Relaxed crystal structures

La2MgRuO6 (P21/c), relaxed in r2SCAN:
{"group": "P2_1/n", "cell": {"a": 5.599, "b": 5.584, "c": 7.898, "beta": 90.39}, "sites": [["La", "4e", 0.5074, 0.5455, 0.2482], ["Mg", "2c", 0, 0.5, 0], ["Ru", "2b", 0.5, 0, 0], ["O", "4e", 0.2129, 0.203, 0.9611], ["O", "4e", 0.292, 0.7131, 0.9538], ["O", "4e", 0.4194, 0.9906, 0.2467]]}

SrCoRuO5 (P21/c), relaxed in r2SCAN:
{"group": "P2_1/c", "cell": {"a": 5.68, "b": 7.865, "c": 8.731, "beta": 91.51}, "sites": [["Sr", "4e", 0.0066, 0.147, 0.3302], ["Co", "4e", 0.4909, 0.0819, 0.6451], ["Ru", "4e", 0.2745, 0.5015, 0.4999], ["O", "4e", 0.0024, 0.1463, 0.0475], ["O", "4e", 0.2638, 0.0907, 0.7941], ["O", "4e", 0.2725, 0.5882, 0.7086], ["O", "4e", 0.2918, 0.5142, 0.0062], ["O", "4e", 0.4988, 0.6737, 0.4307]]}

SrCoRuO5 (C2/c), relaxed in r2SCAN+U:
{"group": "C2/c", "cell": {"a": 6.593, "b": 9.255, "c": 7.274, "beta": 111.79}, "sites": [["Sr", "4e", 0, 0.3329, 0.25], ["Co", "4e", 0, 0.6835, 0.25], ["Ru", "4a", 0, 0, 0], ["O", "4e", 0, 0.0685, 0.25], ["O", "8f", 0.0946, 0.1938, 0.5982], ["O", "8f", 0.1945, 0.4405, 0.9272]]}

SrCoRuO5 (P21/c), relaxed in r2SCAN+U:
{"group": "P2_1/c", "cell": {"a": 5.842, "b": 7.873, "c": 8.724, "beta": 90.68}, "sites": [["Sr", "4e", 0.0047, 0.1447, 0.332], ["Co", "4e", 0.4955, 0.0705, 0.6489], ["Ru", "4e", 0.2645, 0.5033, 0.4997], ["O", "4e", 0.0016, 0.1473, 0.0483], ["O", "4e", 0.2593, 0.0903, 0.7921], ["O", "4e", 0.2655, 0.5918, 0.7077], ["O", "4e", 0.2933, 0.5086, 0.0023], ["O", "4e", 0.4999, 0.661, 0.4352]]}

Sr2TiRuO6 (C2/m), relaxed in r2SCAN:
{"group": "C2/m", "cell": {"a": 9.585, "b": 5.532, "c": 5.546, "beta": 125.35}, "sites": [["Sr", "4i", 0.2499, 0, 0.7495], ["Ti", "2a", 0, 0, 0], ["Ru", "2d", 0, 0.5, 0.5], ["O", "4i", 0.2486, 0, 0.2222], ["O", "8j", 0.0134, 0.2486, 0.2619]]}
